Relaxed point defects in Al3LiB2O8 (Pmc21)

Each is one defect in a periodic cell, named by the atoms that it adds and removes. Nearby atoms may have rearranged, and its site needn't be the most stable one. Unless it was free, the lattice is the bulk crystal's, which may come from another functional.

One B vacancy (Al24B15Li8O64, net moment 1 μB), relaxed in r2SCAN:
111
Lattice="-5.5559 -8.6179 0 5.5559 -8.6179 0 16.6676 0 9.4681" pbc="T T T"
Al 1.358 -9.703 0.017
Al 4.197 -9.703 0.017
Al -1.45 -14.003 0.076
Al 1.45 -5.385 0.076
O 2.778 -10.82 0.568
O -2.778 -10.738 0.577
O -2.778 -6.454 0.555
O -0.033 -15.078 0.693
O 0.004 -10.761 0.725
O 0.033 -6.46 0.693
O -0.004 -2.143 0.725
B -0.017 -12.184 0.831
B 0.032 -7.872 0.812
B 5.524 -7.872 0.812
B 0.017 -3.567 0.831
O 2.778 -6.196 0.905
O 1.263 -12.787 1.414
O 4.293 -12.787 1.414
O -1.252 -8.454 1.422
O 1.285 -8.455 1.418
O 4.271 -8.455 1.418
O 6.808 -8.454 1.422
O 1.24 -4.11 1.467
O 4.316 -4.11 1.467
Al 2.778 -11.905 2.108
Al 8.334 -7.564 2.1
Al 2.778 -7.505 2.1
Al 2.778 -3.254 2.116
Li 5.575 -14.067 2.635
Li -0.003 -9.751 2.631
Li 5.559 -9.751 2.631
Li 5.536 -5.449 2.635
O 1.632 -10.772 3.207
O 3.924 -10.772 3.207
O 7.188 -10.764 3.226
O 9.479 -10.764 3.226
O 7.185 -6.464 3.206
O 9.483 -6.464 3.206
O 1.619 -6.463 3.283
O 3.937 -6.463 3.283
B 8.334 -14.408 3.834
B 2.778 -10.09 3.788
B 8.334 -10.091 3.808
O 8.334 -8.652 3.845
B 8.334 -5.791 3.799
O 8.334 -4.347 3.829
O 8.334 -12.966 3.859
O 2.778 -8.662 3.854
O 5.555 -12.962 4.216
O 5.555 -8.64 4.214
O 11.113 -8.64 4.214
O 5.556 -4.344 4.216
Al 6.919 -11.869 4.726
Al 9.748 -11.869 4.726
Al 4.192 -7.56 4.747
Al 12.476 -7.56 4.747
Al 6.916 -7.548 4.726
Al 9.751 -7.548 4.726
Al 6.909 -3.234 4.713
Al 9.759 -3.234 4.713
O 8.334 -15.103 5.344
O 8.334 -10.783 5.302
O 8.334 -6.439 5.272
O 8.334 -2.171 5.3
O 5.56 -10.783 5.458
O 11.108 -10.783 5.458
B 5.563 -9.367 5.55
B 11.104 -9.367 5.55
O 5.572 -6.474 5.505
O 11.096 -6.474 5.505
B 11.102 -13.67 5.562
B 11.122 -5.052 5.562
O 9.846 -13.081 6.163
O 12.368 -13.053 6.163
O 6.821 -8.773 6.157
O 9.846 -8.773 6.157
O 12.372 -8.777 6.168
O 15.408 -8.777 6.168
O 12.378 -4.463 6.163
O 9.856 -4.435 6.163
Al 13.89 -13.869 6.774
Al 8.334 -9.67 6.815
Al 13.89 -9.671 6.847
Al 13.89 -5.361 6.854
Li 11.176 -7.574 7.335
Li 16.604 -7.574 7.335
Li 11.15 -11.797 7.381
Li 11.073 -3.179 7.381
O 12.737 -2.196 7.949
O 15.042 -2.196 7.949
O 13.118 -15.059 7.966
O 14.661 -15.059 7.966
O 12.743 -10.749 7.958
O 15.036 -10.749 7.958
O 12.738 -6.468 7.951
O 15.041 -6.468 7.951
O 19.446 -8.854 8.547
B 13.89 -2.856 8.55
O 13.89 -12.834 8.599
B 13.89 -11.421 8.561
O 13.89 -8.568 8.578
B 13.89 -7.133 8.55
O 13.89 -4.289 8.563
O 16.617 -12.93 8.949
O 11.093 -8.595 8.938
O 16.686 -8.595 8.938
O 16.718 -4.312 8.949
Al 18 -13.995 9.454
Al 12.468 -9.666 9.466
Al 15.312 -9.666 9.466
Al 15.335 -5.377 9.454
